Relaxed structures: Pm-3m HoHg(111) on P63/mmc BN(0001)

3 cells of HoHg(111) on 13 of BN(0001), with [1-21] along [7-5-20]; the film is strained by +0.6% and +0.6% in the plane and −0.2% along its normal. The learned potential PET-MAD placed the film on the substrate, for up to three pairs of terminations. DFT then relaxed up to 6 Å on each side of the interface, with the rest of the substrate held and the rest of the film rigid, and the same atoms of each slab alone.

The interface (78 B, 18 Hg, 18 Ho and 78 N atoms), relaxed in r2SCAN+rVV10:
192
Lattice="-2.5023 8.6682 0 -6.2557 -6.5011 0 0 0 44.8" pbc="T T F"
B -6.239 -5.056 7.092
N -6.239 -3.612 7.091
N -3.737 -3.611 7.091
B -4.988 -2.889 7.092
N -7.49 -1.444 7.091
N -4.988 -1.444 7.091
N -2.486 -1.444 7.091
B -6.239 -0.722 7.092
B -3.737 -0.722 7.092
B -1.234 -0.722 7.092
N -6.239 0.723 7.091
N -3.737 0.723 7.091
N -1.235 0.723 7.091
B -7.49 1.445 7.092
B -4.988 1.445 7.092
B -2.486 1.445 7.092
N -7.49 2.89 7.091
N -4.988 2.89 7.091
N -2.486 2.89 7.091
B -6.239 3.612 7.092
B -3.737 3.612 7.092
B -1.235 3.612 7.092
N -3.737 5.057 7.091
B -4.988 5.779 7.092
B -2.486 5.779 7.092
N -2.486 7.224 7.091
N -6.266 -5.066 10.415
B -6.265 -3.621 10.415
B -3.763 -3.621 10.415
N -5.014 -2.898 10.415
B -7.516 -1.454 10.415
B -5.014 -1.454 10.415
B -2.512 -1.454 10.415
N -6.266 -0.732 10.415
N -3.763 -0.732 10.415
N -1.261 -0.732 10.415
B -6.265 0.713 10.415
B -3.763 0.713 10.415
B -1.261 0.713 10.415
N -7.517 1.436 10.415
N -5.014 1.436 10.415
N -2.512 1.436 10.415
B -7.516 2.88 10.415
B -5.014 2.88 10.415
B -2.512 2.88 10.415
N -6.266 3.603 10.415
N -3.763 3.603 10.415
N -1.261 3.603 10.415
B -3.763 5.047 10.415
N -5.014 5.77 10.415
N -2.512 5.77 10.415
B -2.512 7.214 10.415
B -6.256 -5.056 13.783
N -6.256 -3.612 13.783
N -3.753 -3.612 13.783
B -5.005 -2.889 13.783
N -7.507 -1.445 13.783
N -5.005 -1.445 13.783
N -2.502 -1.445 13.783
B -6.256 -0.722 13.783
B -3.753 -0.722 13.783
B -1.251 -0.722 13.783
N -6.256 0.722 13.783
N -3.753 0.722 13.783
N -1.251 0.722 13.783
B -7.507 1.445 13.783
B -5.005 1.445 13.783
B -2.502 1.445 13.783
N -7.507 2.889 13.783
N -5.005 2.889 13.783
N -2.502 2.889 13.783
B -6.256 3.612 13.783
B -3.753 3.612 13.783
B -1.251 3.612 13.783
N -3.753 5.056 13.783
B -5.005 5.779 13.783
B -2.502 5.779 13.783
N -2.502 7.223 13.783
N -6.256 -5.056 17.019
B -6.256 -3.612 17.019
B -3.753 -3.612 17.019
N -5.005 -2.889 17.019
B -7.507 -1.445 17.019
B -5.005 -1.445 17.019
B -2.502 -1.445 17.019
N -6.256 -0.722 17.019
N -3.753 -0.722 17.019
N -1.251 -0.722 17.019
B -6.256 0.722 17.019
B -3.753 0.722 17.019
B -1.251 0.722 17.019
N -7.507 1.445 17.019
N -5.005 1.445 17.019
N -2.502 1.445 17.019
B -7.507 2.889 17.019
B -5.005 2.889 17.019
B -2.502 2.889 17.019
N -6.256 3.612 17.019
N -3.753 3.612 17.019
N -1.251 3.612 17.019
B -3.753 5.056 17.019
N -5.005 5.779 17.019
N -2.502 5.779 17.019
B -2.502 7.223 17.019
B -6.26 -5.057 20.276
N -6.26 -3.612 20.276
N -3.758 -3.612 20.274
B -5.009 -2.889 20.274
N -7.511 -1.444 20.275
N -5.008 -1.444 20.274
N -2.506 -1.445 20.273
B -6.26 -0.722 20.273
B -3.757 -0.722 20.275
B -1.255 -0.722 20.269
N -6.259 0.722 20.273
N -3.758 0.722 20.272
N -1.255 0.722 20.272
B -7.511 1.445 20.276
B -5.008 1.444 20.275
B -2.507 1.445 20.276
N -7.511 2.889 20.273
N -5.009 2.889 20.282
N -2.506 2.89 20.274
B -6.26 3.612 20.276
B -3.757 3.612 20.276
B -1.255 3.612 20.274
N -3.758 5.056 20.271
B -5.009 5.778 20.276
B -2.507 5.779 20.274
N -2.507 7.224 20.272
N -6.27 -5.073 23.499
N -3.769 -0.731 23.5
N -7.523 1.43 23.484
N -2.517 1.435 23.496
B -7.527 2.871 23.547
B -5.02 2.877 23.527
B -3.773 5.048 23.543
N -5.024 5.767 23.497
N -2.524 5.765 23.496
B -6.271 -3.636 23.564
B -3.768 -3.621 23.608
N -5.027 -2.898 23.613
B -7.532 -1.453 23.562
B -5.014 -1.452 23.563
B -2.531 -1.464 23.551
N -6.274 -0.74 23.606
B -6.278 0.712 23.594
B -3.764 0.71 23.551
B -1.268 0.723 23.562
N -5.021 1.434 23.593
B -2.519 2.872 23.607
N -6.27 3.597 23.599
N -3.773 3.6 23.58
N -1.262 3.601 23.628
B -2.508 7.204 23.554
N -1.268 -0.736 23.675
Ho -6.345 -2.223 26.28
Ho -5.107 2.827 26.341
Ho -1.338 -0.825 26.445
Hg -3.439 -2.966 27.128
Hg -7.159 0.636 27.108
Hg -2.147 2.096 27.098
Ho -5.532 -5.123 28.262
Ho -4.277 -0.062 28.265
Ho -3.004 4.96 28.283
Hg -6.361 -2.247 29.355
Hg -1.369 -0.781 29.429
Hg -5.137 2.816 29.363
Ho -3.429 -2.966 30.362
Ho -7.185 0.643 30.364
Ho -2.183 2.092 30.373
Hg -5.478 -5.145 31.401
Hg -4.227 -0.088 31.401
Hg -2.976 4.968 31.401
Ho -6.312 -2.255 32.455
Ho -1.308 -0.811 32.455
Ho -5.061 2.801 32.455
Hg -3.395 -2.977 33.518
Hg -7.149 0.635 33.518
Hg -2.144 2.079 33.518
Ho -5.474 -5.143 34.577
Ho -4.223 -0.086 34.577
Ho -2.972 4.97 34.577
Hg -6.311 -2.256 35.755
Hg -1.306 -0.811 35.755
Hg -5.06 2.801 35.755
Ho -3.39 -2.98 36.692
Ho -7.144 0.632 36.692
Ho -2.139 2.076 36.692
Hg -5.479 -5.145 37.593
Hg -4.228 -0.089 37.593
Hg -2.977 4.968 37.593

The strained slab of Pm-3m HoHg(111) alone (18 Hg and 18 Ho atoms), relaxed in r2SCAN+rVV10:
36
Lattice="-2.5023 8.6682 0 -6.2557 -6.5011 0 0 0 25.6" pbc="T T F"
Ho -6.392 -2.242 7.327
Ho -1.373 -0.815 7.328
Ho -5.129 2.81 7.327
Hg -3.462 -2.972 8.027
Hg -7.203 0.647 8.027
Hg -2.202 2.077 8.028
Ho -5.562 -5.134 9.2
Ho -4.308 -0.081 9.2
Ho -3.061 4.974 9.218
Hg -6.396 -2.246 10.324
Hg -1.397 -0.798 10.324
Hg -5.154 2.806 10.324
Ho -3.476 -2.969 11.281
Ho -7.23 0.644 11.279
Ho -2.225 2.087 11.281
Hg -5.528 -5.143 12.337
Hg -4.277 -0.087 12.337
Hg -3.025 4.97 12.337
Ho -6.362 -2.254 13.392
Ho -1.357 -0.809 13.392
Ho -5.111 2.803 13.392
Hg -3.445 -2.976 14.454
Hg -7.198 0.636 14.454
Hg -2.194 2.081 14.454
Ho -5.524 -5.141 15.513
Ho -4.273 -0.085 15.513
Ho -3.022 4.972 15.513
Hg -6.361 -2.254 16.691
Hg -1.356 -0.81 16.691
Hg -5.109 2.802 16.691
Ho -3.44 -2.979 17.628
Ho -7.194 0.633 17.628
Ho -2.189 2.078 17.628
Hg -5.529 -5.144 18.529
Hg -4.278 -0.087 18.529
Hg -3.026 4.969 18.529

The interface (78 B, 18 Hg, 18 Ho and 78 N atoms), relaxed in r2SCAN+rVV10:
192
Lattice="-2.5023 8.6682 0 -6.2557 -6.5011 0 0 0 44.8" pbc="T T F"
B -6.239 -5.056 6.794
N -6.239 -3.612 6.793
N -3.737 -3.611 6.793
B -4.988 -2.889 6.794
N -7.49 -1.444 6.793
N -4.988 -1.444 6.793
N -2.486 -1.444 6.793
B -6.239 -0.722 6.794
B -3.737 -0.722 6.794
B -1.234 -0.722 6.794
N -6.239 0.723 6.793
N -3.737 0.723 6.793
N -1.235 0.723 6.793
B -7.49 1.445 6.794
B -4.988 1.445 6.794
B -2.486 1.445 6.794
N -7.49 2.89 6.793
N -4.988 2.89 6.793
N -2.486 2.89 6.793
B -6.239 3.612 6.794
B -3.737 3.612 6.794
B -1.235 3.612 6.794
N -3.737 5.057 6.793
B -4.988 5.779 6.794
B -2.486 5.779 6.794
N -2.486 7.224 6.793
N -6.266 -5.066 10.117
B -6.265 -3.621 10.117
B -3.763 -3.621 10.117
N -5.014 -2.898 10.117
B -7.516 -1.454 10.117
B -5.014 -1.454 10.117
B -2.512 -1.454 10.117
N -6.266 -0.732 10.117
N -3.763 -0.732 10.117
N -1.261 -0.732 10.117
B -6.265 0.713 10.117
B -3.763 0.713 10.117
B -1.261 0.713 10.117
N -7.517 1.436 10.117
N -5.014 1.436 10.117
N -2.512 1.436 10.117
B -7.516 2.88 10.117
B -5.014 2.88 10.117
B -2.512 2.88 10.117
N -6.266 3.603 10.117
N -3.763 3.603 10.117
N -1.261 3.603 10.117
B -3.763 5.047 10.117
N -5.014 5.77 10.117
N -2.512 5.77 10.117
B -2.512 7.214 10.117
B -6.256 -5.056 13.485
N -6.256 -3.612 13.485
N -3.753 -3.612 13.485
B -5.005 -2.889 13.485
N -7.507 -1.445 13.485
N -5.005 -1.445 13.485
N -2.502 -1.445 13.485
B -6.256 -0.722 13.485
B -3.753 -0.722 13.485
B -1.251 -0.722 13.485
N -6.256 0.722 13.485
N -3.753 0.722 13.485
N -1.251 0.722 13.485
B -7.507 1.445 13.485
B -5.005 1.445 13.485
B -2.502 1.445 13.485
N -7.507 2.889 13.485
N -5.005 2.889 13.485
N -2.502 2.889 13.485
B -6.256 3.612 13.485
B -3.753 3.612 13.485
B -1.251 3.612 13.485
N -3.753 5.056 13.485
B -5.005 5.779 13.485
B -2.502 5.779 13.485
N -2.502 7.223 13.485
N -6.256 -5.056 16.721
B -6.256 -3.612 16.721
B -3.753 -3.612 16.721
N -5.005 -2.889 16.721
B -7.507 -1.445 16.721
B -5.005 -1.445 16.721
B -2.502 -1.445 16.721
N -6.256 -0.722 16.721
N -3.753 -0.722 16.721
N -1.251 -0.722 16.721
B -6.256 0.722 16.721
B -3.753 0.722 16.721
B -1.251 0.722 16.721
N -7.507 1.445 16.721
N -5.005 1.445 16.721
N -2.502 1.445 16.721
B -7.507 2.889 16.721
B -5.005 2.889 16.721
B -2.502 2.889 16.721
N -6.256 3.612 16.721
N -3.753 3.612 16.721
N -1.251 3.612 16.721
B -3.753 5.056 16.721
N -5.005 5.779 16.721
N -2.502 5.779 16.721
B -2.502 7.223 16.721
B -6.255 -5.05 20.047
N -6.255 -3.606 20.046
N -3.752 -3.606 20.047
B -5.004 -2.883 20.046
N -7.506 -1.439 20.048
N -5.004 -1.438 20.047
N -2.501 -1.439 20.047
B -6.255 -0.716 20.047
B -3.753 -0.716 20.047
B -1.25 -0.716 20.047
N -6.255 0.728 20.047
N -3.753 0.729 20.046
N -1.25 0.728 20.047
B -7.506 1.451 20.047
B -5.004 1.451 20.047
B -2.501 1.451 20.046
N -7.506 2.896 20.047
N -5.004 2.896 20.047
N -2.501 2.896 20.047
B -6.255 3.618 20.047
B -3.753 3.618 20.047
B -1.25 3.618 20.047
N -3.753 5.062 20.048
B -5.004 5.785 20.047
B -2.502 5.785 20.049
N -2.501 7.229 20.048
N -6.26 -5.048 23.349
N -5.009 -2.88 23.349
N -3.757 -0.714 23.343
N -5.01 1.453 23.345
N -2.506 1.455 23.342
B -6.261 -3.602 23.357
B -3.757 -3.601 23.357
B -7.511 -1.437 23.377
B -5.006 -1.436 23.357
B -2.507 -1.436 23.368
N -6.259 -0.714 23.388
N -1.256 -0.712 23.386
B -6.26 0.733 23.37
B -3.757 0.732 23.35
B -1.256 0.734 23.356
N -7.51 1.454 23.365
B -7.51 2.898 23.358
B -5.009 2.897 23.356
B -2.505 2.898 23.367
N -6.259 3.621 23.351
N -3.758 3.62 23.383
N -1.255 3.621 23.364
B -3.759 5.066 23.376
N -5.008 5.788 23.364
N -2.506 5.788 23.368
B -2.505 7.235 23.377
Hg -5.046 -4.322 26.622
Hg -3.795 0.732 26.61
Hg -2.545 5.792 26.611
Ho -5.879 -1.432 27.449
Ho -4.627 3.622 27.448
Ho -0.877 0.013 27.45
Hg -2.945 -2.16 28.315
Hg -6.695 1.453 28.315
Hg -1.691 2.896 28.317
Ho -5.005 -4.331 29.524
Ho -3.756 0.725 29.521
Ho -2.504 5.782 29.513
Hg -5.821 -1.446 30.583
Hg -0.813 -0.003 30.581
Hg -4.567 3.611 30.58
Ho -2.901 -2.169 31.571
Ho -6.655 1.443 31.571
Ho -1.65 2.888 31.571
Hg -4.987 -4.336 32.625
Hg -3.735 0.721 32.625
Hg -2.484 5.777 32.625
Ho -5.816 -1.447 33.693
Ho -0.812 -0.003 33.693
Ho -4.565 3.609 33.693
Hg -2.899 -2.169 34.821
Hg -6.653 1.443 34.821
Hg -1.648 2.888 34.821
Ho -4.976 -4.332 35.899
Ho -3.725 0.724 35.899
Ho -2.474 5.781 35.899
Hg -5.816 -1.448 37.19
Hg -0.812 -0.003 37.19
Hg -4.565 3.608 37.19
Ho -2.896 -2.167 37.888
Ho -6.65 1.445 37.888
Ho -1.645 2.889 37.888

The strained slab of Pm-3m HoHg(111) alone (18 Hg and 18 Ho atoms), relaxed in r2SCAN+rVV10:
36
Lattice="-2.5023 8.6682 0 -6.2557 -6.5011 0 0 0 25.6" pbc="T T F"
Hg -5.075 -4.312 7.211
Hg -3.818 0.751 7.212
Hg -2.566 5.798 7.211
Ho -5.895 -1.419 8.075
Ho -0.897 0.014 8.075
Ho -4.655 3.639 8.077
Hg -2.964 -2.149 8.985
Hg -6.717 1.463 8.977
Hg -1.711 2.907 8.966
Ho -5.043 -4.321 10.141
Ho -3.781 0.742 10.141
Ho -2.529 5.787 10.141
Hg -5.845 -1.435 11.207
Hg -0.843 0.006 11.207
Hg -4.599 3.621 11.207
Ho -2.933 -2.158 12.205
Ho -6.686 1.454 12.205
Ho -1.682 2.899 12.205
Hg -5.018 -4.325 13.259
Hg -3.767 0.731 13.259
Hg -2.516 5.788 13.259
Ho -5.848 -1.437 14.327
Ho -0.843 0.008 14.327
Ho -4.596 3.62 14.327
Hg -2.93 -2.158 15.455
Hg -6.684 1.454 15.455
Hg -1.679 2.898 15.455
Ho -5.007 -4.322 16.533
Ho -3.756 0.735 16.533
Ho -2.505 5.791 16.533
Hg -5.848 -1.437 17.824
Hg -0.843 0.007 17.824
Hg -4.596 3.619 17.824
Ho -2.928 -2.156 18.522
Ho -6.681 1.456 18.522
Ho -1.677 2.9 18.522
